Relaxed crystal structures

AgPbCuTe3 (P21/m), relaxed in r2SCAN+rVV10:
{"group": "P2_1/m", "cell": {"a": 8.465, "b": 4.426, "c": 8.785, "beta": 93.88}, "sites": [["Ag", "2e", 0.1208, 0.25, 0.3173], ["Cu", "2e", 0.5738, 0.25, 0.9724], ["Pb", "2e", 0.6172, 0.25, 0.3225], ["Te", "2e", 0.1034, 0.25, 0.6777], ["Te", "2e", 0.2542, 0.25, 0.984], ["Te", "2e", 0.6466, 0.25, 0.6775]]}

AgCuSiTe3 (P21/m), relaxed in r2SCAN+rVV10:
{"group": "P2_1/m", "cell": {"a": 8.014, "b": 4.119, "c": 8.638, "beta": 89.52}, "sites": [["Ag", "2e", 0.122, 0.25, 0.3287], ["Cu", "2e", 0.5745, 0.25, 1.0452], ["Si", "2e", 0.618, 0.25, 0.3293], ["Te", "2e", 0.132, 0.25, 0.6671], ["Te", "2e", 0.2435, 0.25, 1.0126], ["Te", "2e", 0.6245, 0.25, 0.6372]]}

AgCuGeTe3 (P21/m), relaxed in r2SCAN+rVV10:
{"group": "P2_1/m", "cell": {"a": 8.076, "b": 4.243, "c": 8.596, "beta": 91.18}, "sites": [["Ag", "2e", 0.1201, 0.25, 0.3231], ["Cu", "2e", 0.5784, 0.25, 1.0188], ["Ge", "2e", 0.615, 0.25, 0.3285], ["Te", "2e", 0.122, 0.25, 0.6728], ["Te", "2e", 0.2434, 0.25, 1.0013], ["Te", "2e", 0.6301, 0.25, 0.6487]]}

AgAuSnTe3 (P21/m), relaxed in r2SCAN+rVV10:
{"group": "P2_1/m", "cell": {"a": 8.303, "b": 4.3, "c": 8.952, "beta": 87.29}, "sites": [["Ag", "2e", 0.1353, 0.25, 0.3339], ["Au", "2e", 0.6066, 0.25, 1.0004], ["Sn", "2e", 0.6355, 0.25, 0.3228], ["Te", "2e", 0.1042, 0.25, 0.6529], ["Te", "2e", 0.1959, 0.25, 1.0178], ["Te", "2e", 0.6217, 0.25, 0.6592]]}

Ag2PbTe3 (Immm), relaxed in r2SCAN+rVV10:
{"group": "Immm", "cell": {"a": 4.234, "b": 12.618, "c": 6.095}, "sites": [["Pb", "2a", 0, 0, 0], ["Ag", "4g", 0, 0.3396, 0], ["Te", "2c", 0.5, 0.5, 0], ["Te", "4h", 0, 0.3171, 0.5]]}
